Relaxed structures: Rb2LiTiCl6

Films of Rb2LiTiCl6 with (10-10) faces were cut to different thicknesses. Each has the bulk's composition, and bare surfaces. The in-plane lattice was held at the bulk's, and all atoms relaxed.

Rb2LiTiCl6 (P-3m1), spin-polarized, relaxed in HSE12s (doubtful: the cells may differ in a second way, such as a distortion that only some of them made, so their differences needn't come from the stated change):
{"group": "P-3m1", "cell": {"a": 7.139, "c": 6.063}, "sites": [["Cl", "6i", 0.1584, 0.3167, 0.2653], ["Li", "1a", 0, 0, 0], ["Rb", "2d", "1/3", "2/3", 0.7319], ["Ti", "1b", 0, 0, 0.5]]}

The (10-10) surface of Rb2LiTiCl6 (P-3m1), 6.0 Å film, spin-polarized, relaxed in HSE06 (doubtful: the cells may differ in a second way, such as a distortion that only some of them made, so their differences needn't come from the stated change):
10
Lattice="6.0611 0 0 0 7.1692 0 0 0 17.0259" pbc="T T F"
Cl 4.449 3.585 6.586
Rb 4.508 0 6.812
Cl 1.604 1.865 7.503
Cl 1.604 5.304 7.503
Li 0 3.585 8.513
Ti 3.031 3.585 8.513
Cl 4.457 1.865 9.523
Cl 4.457 5.304 9.523
Rb 1.553 0 10.214
Cl 1.612 3.585 10.44

The (10-10) surface of Rb2LiTiCl6 (P-3m1), 6.0 Å film, spin-polarized, relaxed in PBEsol:
10
Lattice="5.9477 0 0 0 6.9732 0 0 0 17.0259" pbc="T T F"
Cl 4.398 3.487 6.596
Rb 4.442 0 6.824
Cl 1.579 1.786 7.502
Cl 1.579 5.187 7.502
Li 0 3.487 8.513
Ti 2.974 3.487 8.513
Cl 4.369 1.786 9.524
Cl 4.369 5.187 9.524
Rb 1.506 0 10.202
Cl 1.55 3.487 10.43

The (10-10) surface of Rb2LiTiCl6 (P-3m1), 6.0 Å film, spin-polarized, relaxed in r2SCAN (doubtful: the cells may differ in a second way, such as a distortion that only some of them made, so their differences needn't come from the stated change):
10
Lattice="5.987 0 0 0 7.0765 0 0 0 17.0259" pbc="T T F"
Cl 4.403 3.538 6.577
Rb 4.494 0 6.803
Cl 1.574 1.816 7.494
Cl 1.574 5.26 7.494
Li 0 3.538 8.513
Ti 2.993 3.538 8.513
Cl 4.413 1.816 9.532
Cl 4.413 5.26 9.532
Rb 1.493 0 10.223
Cl 1.584 3.538 10.449

The (10-10) surface of Rb2LiTiCl6 (P-3m1), 6.0 Å film, spin-polarized, relaxed in HSE12s (doubtful: the cells may differ in a second way, such as a distortion that only some of them made, so their differences needn't come from the stated change):
10
Lattice="6.062 0 0 0 7.1342 0 0 0 17.0259" pbc="T T F"
Cl 4.451 3.567 6.592
Rb 4.509 0 6.815
Cl 1.603 1.851 7.506
Cl 1.603 5.283 7.506
Li 0 3.567 8.513
Ti 3.031 3.567 8.513
Cl 4.459 1.851 9.52
Cl 4.459 5.283 9.52
Rb 1.553 0 10.211
Cl 1.611 3.567 10.434

The (10-10) surface of Rb2LiTiCl6 (P-3m1), 12.1 Å film, spin-polarized, relaxed in HSE06 (doubtful: the cells may differ in a second way, such as a distortion that only some of them made, so their differences needn't come from the stated change):
20
Lattice="6.0611 0 0 0 7.1692 0 0 0 23.0648" pbc="T T F"
Cl 4.445 3.585 6.47
Rb 4.545 0 6.775
Cl 1.612 1.848 7.452
Cl 1.612 5.321 7.452
Li 0.02 3.585 8.362
Ti 3.029 3.585 8.394
Cl 4.478 1.903 9.441
Cl 4.478 5.266 9.441
Cl 1.634 3.585 10.36
Rb 1.628 0 10.51
Rb 4.433 3.585 12.555
Cl 4.427 0 12.705
Cl 1.583 1.682 13.624
Cl 1.583 5.488 13.624
Ti 3.032 0 14.671
Li 6.041 0 14.703
Cl 4.449 1.737 15.613
Cl 4.449 5.433 15.613
Rb 1.516 3.585 16.29
Cl 1.616 0 16.595

The (10-10) surface of Rb2LiTiCl6 (P-3m1), 12.1 Å film, spin-polarized, relaxed in PBEsol:
20
Lattice="5.9477 0 0 0 6.9732 0 0 0 23.0648" pbc="T T F"
Cl 4.397 3.487 6.555
Rb 4.478 0 6.849
Cl 1.591 1.764 7.528
Cl 1.591 5.209 7.528
Li 0.017 3.487 8.448
Ti 2.97 3.487 8.47
Cl 4.391 1.821 9.51
Cl 4.391 5.152 9.51
Cl 1.566 3.487 10.422
Rb 1.577 0 10.541
Rb 4.37 3.487 12.524
Cl 4.381 0 12.643
Cl 1.556 1.666 13.555
Cl 1.556 5.308 13.555
Ti 2.978 0 14.595
Li 5.931 0 14.617
Cl 4.357 1.722 15.537
Cl 4.357 5.251 15.537
Rb 1.47 3.487 16.215
Cl 1.551 0 16.51

The (10-10) surface of Rb2LiTiCl6 (P-3m1), 12.1 Å film, spin-polarized, relaxed in r2SCAN (doubtful: the cells may differ in a second way, such as a distortion that only some of them made, so their differences needn't come from the stated change):
20
Lattice="5.987 0 0 0 7.0765 0 0 0 23.0648" pbc="T T F"
Cl 4.393 3.538 6.504
Rb 4.516 0 6.802
Cl 1.577 1.797 7.487
Cl 1.577 5.279 7.487
Li 0.013 3.538 8.413
Ti 2.986 3.538 8.438
Cl 4.428 1.851 9.488
Cl 4.428 5.226 9.488
Cl 1.596 3.538 10.409
Rb 1.546 0 10.517
Rb 4.441 3.538 12.548
Cl 4.391 0 12.656
Cl 1.559 1.688 13.576
Cl 1.559 5.389 13.576
Ti 3.001 0 14.627
Li 5.974 0 14.652
Cl 4.41 1.741 15.578
Cl 4.41 5.336 15.578
Rb 1.471 3.538 16.263
Cl 1.594 0 16.561

The (10-10) surface of Rb2LiTiCl6 (P-3m1), 12.1 Å film, spin-polarized, relaxed in HSE12s (doubtful: the cells may differ in a second way, such as a distortion that only some of them made, so their differences needn't come from the stated change):
20
Lattice="6.062 0 0 0 7.1342 0 0 0 23.0648" pbc="T T F"
Cl 4.445 3.567 6.49
Rb 4.545 0 6.791
Cl 1.608 1.835 7.469
Cl 1.608 5.299 7.469
Li 0.018 3.567 8.373
Ti 3.028 3.567 8.409
Cl 4.478 1.89 9.451
Cl 4.478 5.244 9.451
Cl 1.633 3.567 10.368
Rb 1.631 0 10.512
Rb 4.431 3.567 12.553
Cl 4.429 0 12.696
Cl 1.584 1.677 13.614
Cl 1.584 5.457 13.614
Ti 3.034 0 14.656
Li 6.044 0 14.691
Cl 4.454 1.732 15.596
Cl 4.454 5.402 15.596
Rb 1.517 3.567 16.274
Cl 1.617 0 16.575

The (10-10) surface of Rb2LiTiCl6 (P-3m1), 18.1 Å film, spin-polarized, relaxed in HSE06 (doubtful: the cells may differ in a second way, such as a distortion that only some of them made, so their differences needn't come from the stated change):
30
Lattice="6.0611 0 0 0 7.1692 0 0 0 29.1037" pbc="T T F"
Cl 4.443 3.585 6.402
Rb 4.537 0 6.706
Cl 1.61 1.848 7.385
Cl 1.61 5.321 7.385
Li 0.019 3.585 8.295
Ti 3.029 3.585 8.327
Cl 4.479 1.904 9.371
Cl 4.479 5.266 9.371
Cl 1.635 3.585 10.294
Rb 1.62 0 10.43
Rb 4.446 3.585 12.503
Cl 4.431 0 12.594
Cl 1.593 1.698 13.569
Cl 1.593 5.471 13.569
Li 0 0 14.552
Ti 3.031 0 14.552
Cl 4.468 1.698 15.535
Cl 4.468 5.471 15.535
Cl 1.63 0 16.51
Rb 1.615 3.585 16.6
Rb 4.441 0 18.674
Cl 4.426 3.585 18.81
Cl 1.582 1.904 19.733
Cl 1.582 5.266 19.733
Ti 3.032 3.585 20.777
Li 6.042 3.585 20.809
Cl 4.451 1.848 21.719
Cl 4.451 5.321 21.719
Rb 1.524 0 22.398
Cl 1.618 3.585 22.702

The (10-10) surface of Rb2LiTiCl6 (P-3m1), 18.1 Å film, spin-polarized, relaxed in PBEsol:
30
Lattice="5.9477 0 0 0 6.9732 0 0 0 29.1037" pbc="T T F"
Cl 4.401 3.487 6.554
Rb 4.482 0 6.849
Cl 1.597 1.765 7.528
Cl 1.597 5.209 7.528
Li 0.024 3.487 8.446
Ti 2.977 3.487 8.471
Cl 4.399 1.822 9.508
Cl 4.399 5.151 9.508
Cl 1.576 3.487 10.423
Rb 1.583 0 10.543
Rb 4.394 3.487 12.54
Cl 4.388 0 12.607
Cl 1.569 1.687 13.575
Cl 1.569 5.286 13.575
Li 0 0 14.552
Ti 2.974 0 14.552
Cl 4.379 1.687 15.529
Cl 4.379 5.286 15.529
Cl 1.56 0 16.497
Rb 1.554 3.487 16.564
Rb 4.364 0 18.561
Cl 4.372 3.487 18.681
Cl 1.548 1.822 19.596
Cl 1.548 5.151 19.596
Ti 2.97 3.487 20.633
Li 5.924 3.487 20.657
Cl 4.351 1.765 21.575
Cl 4.351 5.209 21.575
Rb 1.465 0 22.255
Cl 1.547 3.487 22.55

The (10-10) surface of Rb2LiTiCl6 (P-3m1), 18.1 Å film, spin-polarized, relaxed in r2SCAN (doubtful: the cells may differ in a second way, such as a distortion that only some of them made, so their differences needn't come from the stated change):
30
Lattice="5.987 0 0 0 7.0765 0 0 0 29.1037" pbc="T T F"
Cl 4.398 3.538 6.471
Rb 4.52 0 6.768
Cl 1.583 1.797 7.454
Cl 1.583 5.279 7.454
Li 0.019 3.538 8.381
Ti 2.993 3.538 8.406
Cl 4.435 1.851 9.455
Cl 4.435 5.225 9.455
Cl 1.605 3.538 10.377
Rb 1.546 0 10.477
Rb 4.453 3.538 12.536
Cl 4.387 0 12.589
Cl 1.563 1.706 13.563
Cl 1.563 5.37 13.563
Li 0 0 14.552
Ti 2.993 0 14.552
Cl 4.424 1.706 15.541
Cl 4.424 5.37 15.541
Cl 1.6 0 16.514
Rb 1.534 3.538 16.568
Rb 4.441 0 18.627
Cl 4.382 3.538 18.726
Cl 1.552 1.851 19.649
Cl 1.552 5.225 19.649
Ti 2.994 3.538 20.698
Li 5.968 3.538 20.723
Cl 4.404 1.797 21.649
Cl 4.404 5.279 21.649
Rb 1.467 0 22.336
Cl 1.589 3.538 22.633

The (10-10) surface of Rb2LiTiCl6 (P-3m1), 18.1 Å film, spin-polarized, relaxed in HSE12s (doubtful: the cells may differ in a second way, such as a distortion that only some of them made, so their differences needn't come from the stated change):
30
Lattice="6.062 0 0 0 7.1342 0 0 0 29.1037" pbc="T T F"
Cl 4.445 3.567 6.424
Rb 4.541 0 6.723
Cl 1.608 1.835 7.404
Cl 1.608 5.299 7.404
Li 0.019 3.567 8.308
Ti 3.029 3.567 8.344
Cl 4.48 1.89 9.384
Cl 4.48 5.244 9.384
Cl 1.635 3.567 10.304
Rb 1.626 0 10.436
Rb 4.441 3.567 12.512
Cl 4.431 0 12.599
Cl 1.592 1.694 13.571
Cl 1.592 5.44 13.571
Li 0 0 14.552
Ti 3.031 0 14.552
Cl 4.47 1.694 15.533
Cl 4.47 5.44 15.533
Cl 1.631 0 16.504
Rb 1.622 3.567 16.592
Rb 4.436 0 18.667
Cl 4.427 3.567 18.8
Cl 1.582 1.89 19.72
Cl 1.582 5.244 19.72
Ti 3.033 3.567 20.759
Li 6.043 3.567 20.796
Cl 4.454 1.835 21.7
Cl 4.454 5.299 21.7
Rb 1.521 0 22.381
Cl 1.617 3.567 22.68
